Relaxed surfaces of InScP2O8 (I-4m2)

Miller indices refer to the conventional cell with roughly a = 6.6 Å, c = 5.8 Å. A slab's termination, or an adsorbate's site, needn't be the most stable one. Unless it was free, the lattice is the bulk crystal's, which may come from another functional.

A (100) slab (4 In, 32 O, 8 P and 4 Sc atoms), relaxed in r2SCAN:
48
Lattice="5.8476 0 0 0 6.6418 0 0 0 27.268" pbc="T T F"
O 3.949 0 7.475
O 3.334 3.321 7.471
O 5.431 2.165 8.539
O 5.431 4.477 8.539
P 2.916 0 8.589
O 1.898 1.183 8.557
P 4.387 3.321 8.556
O 1.898 5.459 8.557
In 5.764 0 8.703
Sc 1.561 3.321 8.716
O 3.467 3.321 9.827
O 3.794 0 9.884
O 0.463 0 10.805
O 0.988 3.321 10.771
P 1.456 0 11.984
Sc 4.366 0 11.974
O 2.444 1.179 11.991
O 4.895 2.117 11.967
P 0.01 3.321 11.973
In 2.945 3.321 11.968
O 4.895 4.525 11.967
O 2.444 5.463 11.991
O 0.462 0 13.157
O 0.971 3.321 13.175
O 3.895 0 14.093
O 3.386 3.321 14.111
In 0.021 0 15.3
P 2.934 0 15.295
O 1.971 1.204 15.301
O 5.368 2.142 15.277
Sc 1.442 3.321 15.294
P 4.38 3.321 15.284
O 5.368 4.5 15.277
O 1.971 5.438 15.301
O 3.912 0 16.496
O 3.387 3.321 16.463
O 0.544 0 17.441
O 0.87 3.321 17.384
Sc 4.484 0 18.552
In 2.841 3.321 18.565
P 1.463 0 18.712
O 2.507 1.156 18.729
O 4.822 2.138 18.711
P 5.84 3.321 18.679
O 4.822 4.504 18.711
O 2.507 5.486 18.729
O 0.41 0 19.797
O 1.025 3.321 19.793

A (310) slab (5 In, 40 O, 10 P and 5 Sc atoms), relaxed in r2SCAN with the first 25 atoms held:
60
Lattice="5.8476 0 0 -2.9238 10.5016 0 0 0 26.6078" pbc="T T F"
O -0.966 5.16 11.072
O 2.454 4.266 11.37
P 1.462 3.15 11.741
Sc 4.386 3.15 11.741
O -1.958 10.121 11.651
O 0.966 6.681 11.832
O 2.454 2.035 12.113
O 4.882 1.141 12.411
O 3.393 6.979 12.726
P 0 0 12.792
In 2.924 0 12.792
O 0.469 3.522 12.857
O 1.958 9.361 13.172
O -0.469 8.467 13.47
O 3.89 3.82 13.751
P -1.462 7.351 13.842
Sc 1.462 7.351 13.842
O 0.966 0.38 13.932
O -0.469 6.236 14.214
O 1.958 5.342 14.512
O 3.393 0.678 14.827
In 0 4.201 14.892
P 2.924 4.201 14.892
O 3.393 7.723 14.957
O 1.958 3.06 15.272
O 4.091 1.89 7.476
O 1.834 3.045 8.058
P 2.97 2.1 8.521
O 0.487 9.006 8.518
In 0.039 2.026 8.659
O 2.11 0.85 8.918
O 2.563 10.48 9.15
P 1.527 9.379 9.547
O 1.045 5.874 9.569
O 3.844 2.578 9.737
Sc -1.274 9.439 9.702
O 2.585 8.289 9.881
O -0.971 7.37 10.234
O 0.469 2.757 10.631
P 0.046 6.262 10.645
In 2.889 6.313 10.732
O 0.614 9.77 10.762
O -0.462 2.19 15.66
O 0.817 8.041 15.837
Sc 1.524 1.031 15.883
P 4.344 1.087 16.011
O 3.883 4.61 16.028
O 2.459 10.494 16.385
O -1.092 9.577 16.706
O 0.478 4.821 16.936
In 2.761 8.411 16.946
O 3.31 1.438 17.057
P -0.067 8.457 17.058
O -1.095 7.346 17.468
O 2.36 6.446 17.764
Sc 4.334 5.347 17.938
P 1.408 5.236 18.146
O 0.943 8.83 18.123
O 2.531 4.27 18.541
O 0.278 5.498 19.151

A (110) slab (3 In, 24 O, 6 P and 3 Sc atoms), relaxed in r2SCAN with the first 12 atoms held:
36
Lattice="5.5322 0 0 -2.4418 4.9642 0 0 0 28.3229" pbc="T T F"
O 2.585 1.282 12.146
O 0.506 3.682 12.146
P 2.766 0 12.978
Sc -1.221 2.482 12.978
O 3.996 0.403 13.809
O -0.906 4.561 13.809
O 0.313 2.111 14.476
O 2.778 2.853 14.476
In 0 0 15.326
P 1.545 2.482 15.326
O 1.757 1.213 16.176
O 1.334 3.752 16.176
O 4.295 1.162 7.385
O -1.205 3.802 7.385
P -1.221 2.482 8.167
Sc 2.766 0 8.397
O 3.028 2.182 9.045
O 0.062 2.782 9.045
O 1.248 0.337 9.806
O 1.842 4.627 9.806
P 0 0 10.649
In 1.545 2.482 10.615
O -0.197 1.272 11.491
O 3.287 3.692 11.491
O 4.477 1.199 16.831
O -1.386 3.765 16.831
Sc 2.766 0 17.685
P -1.221 2.482 17.657
O 3.06 2.115 18.477
O 0.03 2.849 18.477
O 1.281 0.228 19.225
O 1.809 4.736 19.225
In 1.545 2.482 19.954
P 0 0 20.103
O 0.036 1.304 20.94
O 3.054 3.66 20.94
